Relaxed point defects in Y2SiSeO4 (Pbcm)

Each is one defect in a periodic cell, named by the atoms that it adds and removes. Nearby atoms may have rearranged, and its site needn't be the most stable one. Unless it was free, the lattice is the bulk crystal's, which may come from another functional.

Si in place of one O atom (O63Se16Si17Y32, charge -3, atomic moments summing to 0.5 μB), loosely relaxed in r2SCAN:
128
Lattice="0 6.9429 -10.7948 0 6.9429 10.7948 12.02 6.9429 0" pbc="T T T"
Y 5.164 10.293 -8.285
Y 0.784 7.15 -8.079
Se 9.459 13.007 -8.102
Se 2.328 9.657 -7.953
O 0.28 5.297 -6.678
O 6.378 12.21 -6.705
O 5.728 8.757 -6.576
O 11.662 15.643 -6.648
O 4.351 10.872 -5.754
O 1.662 7.419 -5.669
O 10.352 10.893 -5.71
O 7.66 14.369 -5.749
Si 5.343 12.116 -5.455
Si 0.668 8.661 -5.368
Y 8.35 12.13 -5.422
Si 11.318 12.155 -5.385
Y 9.662 15.606 -5.404
Y 2.343 5.227 -5.335
Y 3.672 8.728 -5.278
Si 6.722 8.674 -5.309
O 10.338 13.404 -5.056
O 4.378 6.459 -4.99
O 1.614 9.922 -4.969
O 7.709 9.926 -4.99
O 0.294 5.136 -4.085
O 6.333 12.044 -4.128
O 11.686 15.529 -4.07
O 5.731 8.594 -4.005
Se 3.545 11.075 -2.777
Y 0.701 3.285 -2.704
Se 3.44 4.27 -2.658
Y 5.253 6.73 -2.657
Se 2.537 7.723 -2.659
Se 8.568 7.824 -2.669
Y 0.816 10.218 -2.699
Se 9.47 11.304 -2.683
Y 5.264 13.644 -2.747
Y 11.221 13.699 -2.678
Se 8.595 14.749 -2.75
Y 6.755 10.291 -2.617
O 5.79 15.582 -1.416
O 6.328 5.132 -1.294
O 0.311 5.167 -1.312
O 5.688 8.637 -1.285
O 11.672 8.61 -1.306
O 0.332 12.1 -1.307
O 11.716 15.573 -1.304
O 6.361 12.304 -1.173
O 4.113 13.367 -0.892
O 1.572 3.042 -0.398
O 7.676 9.941 -0.364
O 1.661 9.972 -0.351
O 7.711 16.86 -0.404
O 4.382 6.495 -0.339
O 10.356 6.473 -0.347
O 10.387 13.431 -0.333
Si 0.664 1.749 -0.004
Si 5.331 5.21 0.012
Y 8.351 5.159 0.024
Y 2.358 5.272 -0.022
Si 0.686 8.71 0.001
Si 6.693 8.701 0.01
Y 9.657 8.687 0.006
Y 3.678 8.823 -0.042
Y 2.409 12.229 -0.011
Y 8.335 12.2 0.036
Si 11.346 12.163 0.002
Y 9.628 15.656 -0.037
Si 11.35 19.117 -0.009
Si 5.322 12.633 0.189
Si 6.571 15.62 0.159
O 4.313 3.968 0.296
O 1.675 7.462 0.331
O 10.388 10.897 0.342
O 1.665 14.406 0.275
O 10.379 17.856 0.334
O 7.645 7.428 0.351
O 4.407 11.168 0.437
O 7.798 14.437 0.373
O 0.363 5.29 1.273
O 6.338 5.263 1.291
O 11.676 8.733 1.286
O 5.677 8.798 1.286
O 0.308 12.26 1.294
O 11.712 15.724 1.295
O 6.551 12.104 1.384
Si 4.849 14.619 1.464
Se 2.596 9.483 2.648
Y 5.297 10.694 2.625
Se 3.49 6.039 2.678
Y 6.761 7.102 2.692
Y 0.794 7.154 2.684
Se 8.602 9.517 2.701
Y 11.327 10.589 2.71
Se 8.615 16.505 2.743
Y 11.25 17.575 2.691
Se 3.222 12.833 2.847
Se 9.673 12.993 2.753
Y 7.097 14.04 2.809
O 0.346 5.276 4.119
O 5.712 8.772 4.056
O 11.704 15.725 4.082
O 6.367 12.227 4.162
O 1.642 7.43 4.965
O 4.366 10.892 5.099
O 10.393 10.884 5.097
O 7.724 14.364 5.146
Y 2.377 5.151 5.307
Y 3.668 8.668 5.291
Si 0.693 8.693 5.371
Si 6.69 8.694 5.37
Si 5.347 12.14 5.439
Si 11.368 12.147 5.413
Y 9.689 15.634 5.394
Y 8.394 12.138 5.48
O 4.367 6.438 5.686
O 7.686 9.935 5.726
O 1.655 9.963 5.678
O 10.396 13.405 5.778
O 5.676 8.615 6.646
O 0.354 5.138 6.703
O 6.346 12.063 6.743
O 11.684 15.582 6.657
Se 2.404 7.76 7.856
Y 6.863 10.158 8.148
Se 9.517 11.301 8.106
Y 11.259 13.697 8.09
Y 3.6 8.829 10.182

Si in place of one O atom (O63Se16Si17Y32, charge -5, atomic moments summing to 0.6 μB), relaxed in r2SCAN:
128
Lattice="0 6.9429 -10.7948 0 6.9429 10.7948 12.02 6.9429 0" pbc="T T T"
Y 5.323 10.046 -8.45
Se 9.455 13.025 -8.1
Y 0.777 7.16 -8.049
Se 2.359 9.615 -7.955
O 0.232 5.308 -6.655
O 6.387 12.247 -6.705
O 5.709 8.717 -6.558
O 11.657 15.657 -6.632
O 7.664 14.386 -5.751
O 4.346 10.88 -5.726
O 10.324 10.896 -5.686
O 1.64 7.428 -5.647
Si 5.341 12.12 -5.474
Y 8.331 12.132 -5.432
Si 11.289 12.155 -5.361
Y 9.659 15.615 -5.392
Si 0.661 8.677 -5.35
Y 3.683 8.746 -5.296
Si 6.723 8.651 -5.312
Y 2.324 5.251 -5.239
O 4.379 6.459 -4.969
O 1.606 9.939 -4.972
O 7.699 9.917 -5.007
O 10.319 13.413 -5.04
O 0.263 5.135 -4.059
O 6.34 12.048 -4.147
O 11.678 15.547 -4.055
O 5.744 8.576 -3.999
Se 3.569 11.014 -2.795
Y 5.297 13.668 -2.77
Se 8.602 14.747 -2.756
Y 0.719 3.281 -2.686
Y 5.245 6.72 -2.659
Se 2.511 7.708 -2.658
Se 8.59 7.843 -2.675
Y 0.842 10.247 -2.674
Se 9.465 11.313 -2.686
Y 11.222 13.714 -2.663
Se 3.43 4.291 -2.638
Y 6.745 10.295 -2.627
O 5.803 15.567 -1.421
O 6.31 5.13 -1.292
O 0.308 5.163 -1.309
O 5.696 8.633 -1.293
O 11.669 8.632 -1.301
O 0.35 12.124 -1.304
O 11.715 15.597 -1.299
O 6.379 12.263 -1.227
O 4.126 13.315 -1.001
O 7.798 16.887 -0.479
O 1.578 3.045 -0.383
O 7.689 9.931 -0.376
O 4.388 6.513 -0.329
O 10.367 6.485 -0.348
O 1.66 9.987 -0.34
O 10.403 13.444 -0.339
Y 3.681 8.85 -0.064
Si 0.658 1.765 0.007
Y 8.355 5.141 0.015
Si 5.318 5.21 0.024
Y 2.361 5.281 -0.013
Si 0.681 8.729 0.009
Si 6.699 8.7 0.003
Y 9.655 8.691 0.004
Y 8.34 12.221 -0.014
Si 11.347 12.168 0.007
Y 9.606 15.671 -0.035
Si 11.37 19.134 -0.009
Y 2.482 12.298 0.125
Si 5.334 12.61 0.143
Si 6.508 15.639 0.238
O 4.258 4.007 0.3
O 7.655 7.43 0.344
O 1.655 7.468 0.327
O 10.382 10.908 0.335
O 1.625 14.404 0.281
O 10.399 17.871 0.327
O 4.43 11.114 0.41
O 7.786 14.447 0.359
O 0.364 5.285 1.276
O 6.348 5.27 1.282
O 5.69 8.794 1.282
O 11.665 8.755 1.292
O 6.611 12.036 1.32
O 0.299 12.278 1.314
O 11.712 15.743 1.306
Si 4.721 14.349 1.489
Se 2.61 9.446 2.627
Y 5.306 10.734 2.594
Se 3.452 6.042 2.695
Y 6.746 7.098 2.682
Y 0.799 7.161 2.685
Se 8.616 9.53 2.706
Y 11.325 10.599 2.718
Se 9.692 13.012 2.746
Y 7.073 14.065 2.739
Se 8.62 16.538 2.735
Y 11.244 17.595 2.695
Se 3.087 12.686 2.986
O 5.718 8.791 4.044
O 0.357 5.271 4.123
O 11.705 15.75 4.084
O 6.341 12.2 4.163
O 1.63 7.444 4.973
O 10.4 10.893 5.09
O 7.735 14.354 5.142
O 4.349 10.875 5.155
Y 2.391 5.156 5.299
Y 3.669 8.677 5.278
Si 0.688 8.711 5.376
Si 6.693 8.712 5.359
Si 5.334 12.128 5.448
Y 8.381 12.142 5.429
Si 11.374 12.154 5.417
Y 9.683 15.628 5.369
O 4.373 6.448 5.682
O 7.697 9.945 5.717
O 1.649 9.98 5.677
O 10.409 13.419 5.763
O 5.683 8.632 6.634
O 0.362 5.152 6.706
O 6.348 12.065 6.744
O 11.678 15.597 6.659
Se 2.408 7.781 7.857
Se 9.529 11.335 8.071
Y 11.268 13.707 8.092
Y 6.881 10.153 8.181
Y 3.636 8.782 10.242

Si in place of one Se atom (O64Se15Si17Y32, charge -2), relaxed in r2SCAN:
128
Lattice="0 6.9429 -10.7948 0 6.9429 10.7948 12.02 6.9429 0" pbc="T T T"
Y 0.829 7.212 -8.101
Si 2.416 9.74 -8.101
Y 5.128 10.601 -8.101
Se 9.457 12.993 -8.102
O 0.325 5.267 -6.693
O 5.71 8.739 -6.715
O 6.343 12.248 -6.681
O 11.641 15.639 -6.655
O 1.633 7.389 -5.714
O 4.415 10.876 -5.697
O 10.36 10.894 -5.733
O 7.678 14.374 -5.727
Y 3.63 8.658 -5.545
Y 2.357 5.187 -5.406
Si 0.661 8.652 -5.387
Si 6.687 8.681 -5.402
Si 11.344 12.148 -5.398
Si 5.349 12.163 -5.381
Y 8.364 12.157 -5.403
Y 9.664 15.631 -5.391
O 4.352 6.456 -5.081
O 7.662 9.944 -5.068
O 10.362 13.4 -5.056
O 1.623 9.906 -4.993
O 0.322 5.127 -4.098
O 5.692 8.602 -4.109
O 6.35 12.109 -4.083
O 11.682 15.533 -4.08
Y 0.823 3.275 -2.683
Se 3.479 4.358 -2.726
Y 5.177 6.753 -2.726
Se 2.543 7.832 -2.703
Se 8.573 7.844 -2.708
Y 0.822 10.218 -2.725
Y 6.77 10.224 -2.708
Se 3.476 11.3 -2.681
Se 9.457 11.305 -2.698
Y 5.177 13.696 -2.683
Y 11.252 13.685 -2.695
Se 8.573 14.788 -2.698
O 0.328 5.14 -1.289
O 6.351 5.165 -1.325
O 5.685 8.599 -1.305
O 11.683 8.591 -1.327
O 0.322 12.069 -1.309
O 6.332 12.086 -1.294
O 5.691 15.545 -1.299
O 11.702 15.548 -1.298
O 1.624 2.963 -0.416
O 10.362 6.456 -0.352
O 7.653 9.943 -0.351
O 4.341 6.451 -0.349
O 1.665 9.925 -0.343
O 4.352 13.399 -0.328
O 10.351 13.415 -0.349
O 7.662 16.887 -0.34
Si 0.662 1.708 -0.02
Si 5.349 5.219 -0.027
Y 8.364 5.213 -0.004
Y 3.649 8.639 0
Si 0.687 8.669 -0.006
Si 6.688 8.678 -0.011
Y 9.664 8.687 -0.016
Y 2.357 12.129 -0.001
Si 5.334 12.145 0.003
Y 8.368 12.146 0.013
Si 11.34 12.167 -0.007
Si 6.686 15.624 -0.005
Y 9.666 15.627 -0.005
Si 11.344 19.09 -0.01
Y 3.63 15.6 0.137
Y 2.367 5.065 0.214
O 4.416 3.932 0.291
O 7.677 7.43 0.319
O 10.379 10.897 0.324
O 1.634 14.331 0.306
O 7.673 14.369 0.329
O 10.36 17.836 0.325
O 1.659 7.417 0.363
O 4.366 10.884 0.355
O 11.642 8.696 1.248
O 0.29 5.339 1.305
O 6.343 5.304 1.273
O 5.691 8.745 1.288
O 0.325 12.208 1.285
O 6.339 12.222 1.297
O 5.709 15.682 1.308
O 11.701 15.705 1.291
Se 3.548 6.211 2.695
Y 6.796 7.134 2.694
Y 0.779 7.185 2.694
Se 8.56 9.531 2.693
Se 2.528 9.602 2.694
Y 5.242 10.61 2.693
Y 11.385 10.575 2.694
Se 9.458 12.988 2.694
Se 3.5 13.058 2.693
Y 6.82 14.096 2.693
Se 8.593 16.468 2.694
Y 11.239 17.576 2.694
O 0.29 5.339 4.082
O 5.691 8.744 4.099
O 6.34 12.223 4.089
O 11.701 15.705 4.096
O 1.658 7.418 5.024
O 4.368 10.885 5.031
O 10.379 10.897 5.062
O 7.674 14.369 5.058
Y 2.366 5.066 5.178
Y 3.649 8.64 5.386
Si 0.687 8.67 5.393
Si 6.688 8.678 5.397
Si 5.335 12.146 5.384
Y 8.368 12.146 5.376
Si 11.34 12.167 5.394
Y 9.667 15.629 5.392
O 4.341 6.452 5.736
O 1.665 9.926 5.73
O 7.653 9.944 5.738
O 10.352 13.416 5.736
O 0.328 5.141 6.676
O 5.685 8.599 6.692
O 6.333 12.087 6.681
O 11.702 15.548 6.685
Se 2.543 7.83 8.089
Y 6.77 10.224 8.095
Se 9.458 11.304 8.085
Y 11.253 13.686 8.083

Si in place of one Se atom (O64Se15Si17Y32, charge -1, atomic moments summing to 0.5 μB), relaxed in r2SCAN:
128
Lattice="0 6.9429 -10.7948 0 6.9429 10.7948 12.02 6.9429 0" pbc="T T T"
Y 0.744 7.174 -8.101
Si 2.517 9.602 -8.101
Y 5.227 10.565 -8.101
Se 9.481 13.004 -8.101
O 0.32 5.265 -6.696
O 5.715 8.733 -6.702
O 6.337 12.249 -6.691
O 11.642 15.659 -6.658
O 1.632 7.409 -5.718
O 4.402 10.885 -5.677
O 10.359 10.892 -5.736
O 7.68 14.374 -5.732
Y 3.644 8.691 -5.469
Y 2.352 5.218 -5.399
Si 0.663 8.67 -5.387
Si 6.697 8.677 -5.394
Si 11.341 12.146 -5.398
Si 5.346 12.169 -5.389
Y 8.366 12.16 -5.395
Y 9.661 15.634 -5.381
O 4.352 6.47 -5.075
O 7.665 9.945 -5.061
O 10.362 13.401 -5.056
O 1.623 9.926 -4.989
O 0.321 5.129 -4.101
O 5.7 8.601 -4.1
O 6.348 12.118 -4.089
O 11.681 15.541 -4.082
Y 0.801 3.267 -2.7
Se 3.474 4.345 -2.734
Y 5.199 6.753 -2.723
Se 2.539 7.812 -2.694
Se 8.568 7.835 -2.708
Y 0.801 10.21 -2.708
Y 6.78 10.227 -2.706
Se 3.473 11.289 -2.674
Se 9.463 11.299 -2.701
Y 5.199 13.696 -2.685
Y 11.246 13.688 -2.7
Se 8.569 14.778 -2.7
O 0.323 5.141 -1.305
O 6.348 5.175 -1.319
O 5.687 8.604 -1.306
O 11.681 8.599 -1.326
O 0.321 12.071 -1.306
O 6.33 12.089 -1.291
O 5.7 15.545 -1.307
O 11.704 15.551 -1.294
O 1.625 2.982 -0.419
O 10.363 6.458 -0.351
O 7.652 9.945 -0.35
O 4.343 6.466 -0.334
O 1.662 9.936 -0.331
O 4.351 13.412 -0.332
O 10.361 13.411 -0.348
O 7.665 16.888 -0.346
Si 0.663 1.727 -0.021
Y 2.36 5.147 0.044
Si 5.346 5.225 -0.019
Y 8.366 5.217 -0.013
Si 0.687 8.674 0.002
Y 3.653 8.679 -0.03
Si 6.688 8.677 -0.008
Y 9.661 8.69 -0.027
Y 8.369 12.149 0.006
Y 2.351 12.16 -0.008
Si 5.332 12.159 0.007
Si 11.34 12.154 -0.012
Si 6.697 15.62 -0.013
Y 9.67 15.627 -0.009
Si 11.341 19.088 -0.009
Y 3.644 15.633 0.061
O 4.402 3.942 0.269
O 7.68 7.431 0.324
O 10.366 10.894 0.319
O 1.632 14.352 0.31
O 7.685 14.368 0.325
O 10.358 17.834 0.328
O 1.66 7.418 0.351
O 4.361 10.901 0.363
O 0.312 5.29 1.288
O 6.337 5.306 1.283
O 5.69 8.737 1.291
O 11.642 8.716 1.25
O 0.32 12.207 1.289
O 6.335 12.236 1.302
O 5.715 15.676 1.294
O 11.704 15.7 1.298
Se 3.401 5.959 2.693
Y 0.768 7.137 2.694
Y 6.832 7.143 2.694
Se 2.592 9.513 2.694
Se 8.556 9.548 2.693
Y 5.243 10.608 2.694
Y 11.327 10.57 2.694
Se 9.486 13 2.693
Se 3.435 13.084 2.694
Y 6.834 14.095 2.694
Se 8.574 16.481 2.694
Y 11.226 17.562 2.694
O 0.312 5.291 4.099
O 5.69 8.737 4.097
O 6.336 12.237 4.085
O 11.704 15.699 4.09
O 1.66 7.418 5.035
O 4.362 10.901 5.025
O 10.366 10.894 5.068
O 7.686 14.368 5.062
Y 2.36 5.148 5.345
Si 0.687 8.674 5.386
Y 3.653 8.68 5.417
Si 6.688 8.677 5.396
Y 8.369 12.149 5.382
Si 5.332 12.16 5.381
Si 11.34 12.154 5.398
Y 9.671 15.627 5.396
O 4.343 6.467 5.721
O 1.661 9.936 5.719
O 7.651 9.944 5.738
O 10.361 13.411 5.735
O 0.322 5.142 6.692
O 5.687 8.604 6.694
O 6.331 12.089 6.679
O 11.704 15.55 6.681
Se 2.538 7.808 8.081
Y 6.78 10.227 8.093
Se 9.462 11.3 8.087
Y 11.245 13.688 8.087

Si in place of one Y atom (O64Se16Si17Y31, charge +1), loosely relaxed in r2SCAN:
128
Lattice="0 6.9429 -10.7948 0 6.9429 10.7948 12.02 6.9429 0" pbc="T T T"
Si 1.453 7.351 -8.344
Se 2.484 9.557 -8.11
Y 5.143 10.643 -8.103
Se 9.12 12.175 -8.105
O 5.682 8.816 -6.713
O 6.278 12.199 -6.687
O 0.367 5.073 -6.594
O 11.655 15.864 -6.595
O 7.655 14.341 -5.775
O 4.294 10.899 -5.734
O 1.717 7.446 -5.623
O 10.297 10.876 -5.568
Y 2.308 5.252 -5.402
Si 0.681 8.671 -5.405
Si 6.671 8.722 -5.407
Si 5.293 12.138 -5.388
Si 11.332 12.107 -5.372
Y 9.705 15.684 -5.36
Y 3.63 8.707 -5.298
Y 8.351 12.211 -5.185
O 4.36 6.478 -5.063
O 10.364 13.406 -5.139
O 1.659 9.939 -5.016
O 7.659 9.962 -5.049
O 5.682 8.624 -4.099
O 6.286 12.06 -4.078
O 11.719 15.522 -4.07
O 0.292 5.153 -4.042
Y 0.798 3.271 -2.712
Se 3.484 4.31 -2.731
Y 5.215 6.733 -2.715
Se 8.514 7.748 -2.682
Se 2.564 7.784 -2.657
Y 0.787 10.198 -2.734
Y 6.763 10.194 -2.666
Se 3.482 11.254 -2.7
Y 5.22 13.674 -2.705
Y 11.251 13.68 -2.7
Se 8.511 14.691 -2.731
Se 9.446 11.252 -2.625
O 0.303 12.104 -1.386
O 0.289 5.123 -1.286
O 6.297 5.12 -1.338
O 5.7 8.597 -1.286
O 11.732 8.577 -1.346
O 6.316 12.073 -1.3
O 11.709 15.545 -1.331
O 5.691 15.572 -1.314
O 1.681 2.998 -0.406
O 4.345 6.465 -0.361
O 1.669 9.924 -0.391
O 4.358 13.422 -0.358
O 10.363 13.457 -0.356
O 7.673 16.909 -0.367
O 10.377 6.469 -0.275
O 7.653 9.94 -0.3
Y 8.36 5.274 -0.228
Y 2.332 5.238 -0.062
Y 3.656 8.688 -0.054
Y 9.693 8.75 -0.063
Y 2.333 12.154 -0.095
Y 3.666 15.679 -0.114
Y 9.687 15.672 -0.081
Si 11.347 19.056 -0.053
Si 0.671 1.775 -0.019
Si 5.306 5.197 -0.028
Si 0.696 8.667 -0.038
Si 6.695 8.667 0.023
Si 5.312 12.15 -0.007
Y 8.341 12.22 -0.034
Si 11.307 12.181 0.013
Si 6.686 15.67 -0.009
O 10.323 17.822 0.165
O 4.305 3.959 0.31
O 1.676 7.422 0.325
O 4.325 10.904 0.347
O 7.661 7.4 0.359
O 10.265 10.988 0.374
O 1.685 14.422 0.401
O 7.653 14.423 0.366
O 11.655 8.941 1.181
O 0.401 12.031 1.158
O 0.303 5.299 1.297
O 6.286 5.255 1.274
O 5.676 8.744 1.308
O 6.317 12.206 1.29
O 11.724 15.679 1.261
O 5.691 15.765 1.292
Se 3.434 6.049 2.688
Y 0.794 7.126 2.687
Y 6.687 7.076 2.694
Se 8.741 9.189 2.688
Se 2.536 9.544 2.694
Y 5.185 10.589 2.688
Y 11.277 10.553 2.703
Se 3.577 13.123 2.671
Se 9.338 13.172 2.69
Y 6.624 14.056 2.689
Se 8.803 16.623 2.687
Y 11.627 17.532 2.678
O 0.299 5.304 4.082
O 5.671 8.744 4.075
O 6.306 12.211 4.081
O 11.724 15.683 4.112
O 4.319 10.908 5.01
O 10.265 10.989 5.002
O 7.644 14.42 5.013
O 1.676 7.421 5.071
Y 2.324 5.223 5.43
Si 0.691 8.668 5.414
Y 3.651 8.7 5.441
Si 6.694 8.667 5.359
Si 5.306 12.147 5.384
Y 8.336 12.218 5.407
Si 11.303 12.184 5.365
Y 9.677 15.673 5.454
O 4.335 6.466 5.747
O 7.654 9.939 5.681
O 10.356 13.457 5.734
O 1.668 9.919 5.778
O 0.285 5.132 6.663
O 5.695 8.599 6.667
O 6.316 12.068 6.673
O 11.704 15.546 6.707
Y 6.767 10.2 8.041
Se 9.455 11.253 8.01
Se 2.537 7.758 8.11
Y 11.244 13.682 8.066
